Relaxed structures: Ibam Ba2ZnAs2(010) on F-43m BP(110)

2 cells of Ba2ZnAs2(010) on 6 of BP(110), with [001] along [1-10]; the film is strained by −1.3% and −2.1% in the plane and +1.2% along its normal. The learned potential PET-MAD placed the film on the substrate, for up to three pairs of terminations. DFT then relaxed up to 6 Å on each side of the interface, with the rest of the substrate held and the rest of the film rigid, and the same atoms of each slab alone.

The interface (32 As, 84 B, 32 Ba, 84 P and 16 Zn atoms), relaxed in r2SCAN+rVV10:
248
Lattice="6.4021 0 0 0 13.5809 0 0 0 61.44" pbc="T T F"
P 0.001 1.087 6.62
P 3.201 1.087 6.62
P 0.001 5.614 6.62
P 3.201 5.614 6.62
P 0.001 10.141 6.62
P 3.201 10.141 6.62
B 1.602 2.029 7.091
B 4.803 2.029 7.091
B 1.602 6.556 7.091
B 4.803 6.556 7.091
B 1.602 11.083 7.091
B 4.803 11.083 7.091
B 0 0.004 8.338
B 3.201 0.004 8.338
B 0 4.531 8.338
B 3.201 4.531 8.338
B 0 9.058 8.338
B 3.201 9.058 8.338
P 1.601 3.427 8.361
P 4.802 3.427 8.361
P 1.601 7.954 8.361
P 4.802 7.954 8.361
P 1.601 12.481 8.361
P 4.802 12.481 8.361
P 0.001 1.128 9.959
P 3.202 1.128 9.959
B 1.602 2.262 9.972
B 4.803 2.262 9.972
P 0.001 5.655 9.959
P 3.202 5.655 9.959
B 1.602 6.789 9.972
B 4.803 6.789 9.972
P 0.001 10.182 9.959
P 3.202 10.182 9.959
B 1.602 11.316 9.972
B 4.803 11.316 9.972
B 0 0 11.565
B 3.201 0 11.565
P 1.601 3.395 11.565
P 4.802 3.395 11.565
B 0 4.527 11.565
B 3.201 4.527 11.565
P 1.601 7.922 11.565
P 4.802 7.922 11.565
B 0 9.054 11.565
B 3.201 9.054 11.565
P 1.601 12.449 11.565
P 4.802 12.449 11.565
P 0 1.132 13.165
P 3.201 1.132 13.165
B 1.601 2.264 13.165
B 4.802 2.264 13.165
P 0 5.659 13.165
P 3.201 5.659 13.165
B 1.601 6.79 13.165
B 4.802 6.79 13.165
P 0 10.186 13.165
P 3.201 10.186 13.165
B 1.601 11.317 13.165
B 4.802 11.317 13.165
B 0 0 14.766
B 3.201 0 14.766
P 1.601 3.395 14.766
P 4.802 3.395 14.766
B 0 4.527 14.766
B 3.201 4.527 14.766
P 1.601 7.922 14.766
P 4.802 7.922 14.766
B 0 9.054 14.766
B 3.201 9.054 14.766
P 1.601 12.449 14.766
P 4.802 12.449 14.766
P 0 1.132 16.367
P 3.201 1.132 16.367
B 1.601 2.264 16.367
B 4.802 2.264 16.367
P 0 5.659 16.367
P 3.201 5.659 16.367
B 1.601 6.79 16.367
B 4.802 6.79 16.367
P 0 10.186 16.367
P 3.201 10.186 16.367
B 1.601 11.317 16.367
B 4.802 11.317 16.367
B 0 0 17.967
B 3.201 0 17.967
P 1.601 3.395 17.967
P 4.802 3.395 17.967
B 0 4.527 17.967
B 3.201 4.527 17.967
P 1.601 7.922 17.967
P 4.802 7.922 17.967
B 0 9.054 17.967
B 3.201 9.054 17.967
P 1.601 12.449 17.967
P 4.802 12.449 17.967
P 0 1.132 19.568
P 3.201 1.132 19.568
B 1.601 2.264 19.568
B 4.802 2.264 19.568
P 0 5.659 19.568
P 3.201 5.659 19.568
B 1.601 6.79 19.568
B 4.802 6.79 19.568
P 0 10.186 19.568
P 3.201 10.186 19.568
B 1.601 11.317 19.568
B 4.802 11.317 19.568
B 0 0 21.168
B 3.201 0 21.168
P 1.601 3.395 21.168
P 4.802 3.395 21.168
B 0 4.527 21.168
B 3.201 4.527 21.168
P 1.601 7.922 21.168
P 4.802 7.922 21.168
B 0 9.054 21.168
B 3.201 9.054 21.168
P 1.601 12.449 21.168
P 4.802 12.449 21.168
P 0 1.131 22.773
P 3.201 1.13 22.776
B 1.601 2.261 22.775
B 4.801 2.26 22.774
P 0 5.656 22.768
P 3.201 5.656 22.77
B 1.6 6.788 22.77
B 4.802 6.789 22.77
P 0 10.192 22.767
P 3.201 10.192 22.765
B 1.601 11.32 22.77
B 4.801 11.32 22.771
P 1.601 3.38 24.394
P 4.801 3.38 24.393
B 0 4.51 24.361
B 3.201 4.516 24.366
P 1.599 7.926 24.373
P 4.803 7.926 24.374
B 3.201 9.05 24.351
B 0 9.054 24.357
P 1.603 12.441 24.388
P 4.8 12.441 24.389
B 0.001 13.57 24.368
B 3.201 13.572 24.375
P 0 1.118 26.004
P 3.202 1.124 26.011
B 1.602 2.235 26.004
B 4.801 2.236 26.003
P 0 5.684 25.96
P 3.201 5.698 25.958
B 1.599 6.796 25.967
B 4.803 6.796 25.968
P 0.001 10.194 25.982
P 3.201 10.176 25.984
B 1.601 11.298 25.983
B 4.802 11.297 25.983
B 0 4.304 27.234
B 3.201 4.312 27.222
B 0 8.835 27.302
B 3.201 8.77 27.257
B 0 13.282 27.267
B 3.201 13.339 27.331
P 1.604 3.382 27.681
P 4.798 3.382 27.682
P 1.584 7.852 27.709
P 4.818 7.852 27.709
P 1.615 12.356 27.726
P 4.787 12.357 27.726
Ba 0.001 6.04 30.238
Ba 3.202 9.935 30.288
Ba 3.201 3.077 30.593
Ba 0 12.721 30.633
As 0.001 9.35 31.05
As 3.201 6.474 31.118
As 0 2.536 31.241
As 3.201 13.338 31.195
Zn 1.606 7.928 32.437
Zn 4.797 7.927 32.438
Zn 1.593 1.155 32.633
Zn 4.809 1.155 32.633
As 3.201 9.309 33.905
As 6.401 6.623 33.973
As 3.199 2.522 34.078
As 6.4 13.331 34.054
Ba 6.401 3.314 34.429
Ba 3.2 5.883 34.399
Ba -0.001 9.989 34.388
Ba 3.199 12.598 34.434
Ba 3.208 2.479 37.419
Ba 0.006 6.627 37.42
Ba 3.208 9.269 37.419
Ba 0.006 13.418 37.42
As 0.008 3.214 37.845
As 3.207 5.892 37.844
As 0.008 10.005 37.845
As 3.207 12.683 37.844
Zn 1.609 4.551 39.323
Zn 4.807 4.555 39.322
Zn 1.609 11.342 39.323
Zn 4.807 11.345 39.322
As 3.21 3.212 40.798
As 0.006 5.894 40.797
As 3.21 10.003 40.798
As 0.006 12.684 40.797
Ba 0.007 2.477 41.224
Ba 3.207 6.631 41.222
Ba 0.007 9.267 41.224
Ba 3.207 13.421 41.222
Ba 3.207 3.232 44.218
Ba 0.007 5.874 44.217
Ba 3.207 10.022 44.218
Ba 0.007 12.665 44.217
As 0.006 2.497 44.643
As 3.209 6.61 44.643
As 0.006 9.287 44.643
As 3.209 13.4 44.643
Zn 1.606 1.159 46.12
Zn 4.811 1.156 46.122
Zn 1.606 7.95 46.12
Zn 4.811 7.947 46.122
As 3.207 2.498 47.595
As 0.009 6.608 47.597
As 3.207 9.289 47.595
As 0.009 13.398 47.597
Ba 0.006 3.235 48.021
Ba 3.208 5.872 48.022
Ba 0.006 10.026 48.021
Ba 3.208 12.663 48.022
Ba 3.206 2.469 50.967
Ba 0.003 6.64 50.968
Ba 3.206 9.26 50.967
Ba 0.003 13.431 50.968
As 0.006 3.172 51.436
As 3.205 5.934 51.435
As 0.006 9.962 51.436
As 3.205 12.724 51.435
Zn 1.607 4.556 52.843
Zn 4.807 4.555 52.842
Zn 1.607 11.347 52.843
Zn 4.807 11.346 52.842
As 3.204 3.168 54.303
As 0.001 5.941 54.305
As 3.204 9.959 54.303
As 0.001 12.731 54.305
Ba 0.004 2.591 54.778
Ba 3.204 6.516 54.78
Ba 0.004 9.381 54.778
Ba 3.204 13.307 54.78

The strained slab of Ibam Ba2ZnAs2(010) alone (32 As, 32 Ba and 16 Zn atoms), relaxed in r2SCAN+rVV10:
80
Lattice="6.4021 0 0 0 13.5809 0 0 0 38.4" pbc="T T F"
Ba 3.323 3.185 7.158
Ba 0.122 6.018 7.16
Ba 3.323 9.975 7.159
Ba 0.122 12.807 7.16
As 0.122 2.622 7.613
As 3.323 6.581 7.614
As 0.122 9.413 7.615
As 3.323 13.372 7.613
Zn 1.723 1.206 9.057
Zn 4.924 1.207 9.057
Zn 1.723 7.996 9.059
Zn 4.924 7.997 9.059
As 3.324 2.584 10.485
As 0.122 6.618 10.486
As 3.324 9.375 10.486
As 0.122 13.409 10.485
Ba 0.123 3.293 10.918
Ba 3.324 5.908 10.917
Ba 0.124 10.084 10.918
Ba 3.324 12.699 10.917
Ba 3.331 2.525 13.906
Ba 0.129 6.673 13.907
Ba 3.331 9.316 13.906
Ba 0.129 13.464 13.907
As 0.131 3.26 14.332
As 3.329 5.939 14.332
As 0.131 10.051 14.332
As 3.329 12.729 14.332
Zn 1.732 4.598 15.81
Zn 4.93 4.601 15.809
Zn 1.732 11.388 15.81
Zn 4.93 11.391 15.809
As 3.333 3.259 17.285
As 0.129 5.94 17.284
As 3.333 10.049 17.285
As 0.129 12.73 17.284
Ba 0.13 2.523 17.711
Ba 3.33 6.677 17.71
Ba 0.13 9.314 17.711
Ba 3.33 13.467 17.71
Ba 3.33 3.278 20.706
Ba 0.13 5.92 20.704
Ba 3.33 10.069 20.706
Ba 0.13 12.711 20.704
As 0.128 2.543 21.13
As 3.332 6.656 21.131
As 0.128 9.334 21.13
As 3.332 13.446 21.131
Zn 1.729 1.206 22.608
Zn 4.933 1.202 22.609
Zn 1.729 7.996 22.608
Zn 4.933 7.993 22.609
As 3.33 2.545 24.083
As 0.131 6.654 24.084
As 3.33 9.335 24.083
As 0.131 13.444 24.084
Ba 0.129 3.282 24.508
Ba 3.331 5.918 24.51
Ba 0.129 10.072 24.508
Ba 3.331 12.709 24.51
Ba 3.328 2.515 27.454
Ba 0.126 6.687 27.455
Ba 3.328 9.306 27.454
Ba 0.126 13.477 27.455
As 0.129 3.218 27.924
As 3.328 5.98 27.922
As 0.129 10.009 27.924
As 3.328 12.771 27.922
Zn 1.73 4.603 29.33
Zn 4.929 4.602 29.33
Zn 1.73 11.393 29.33
Zn 4.929 11.392 29.33
As 3.327 3.215 30.791
As 0.124 5.987 30.792
As 3.327 10.005 30.791
As 0.124 12.777 30.792
Ba 0.127 2.637 31.265
Ba 3.327 6.563 31.268
Ba 0.127 9.427 31.265
Ba 3.327 13.353 31.268
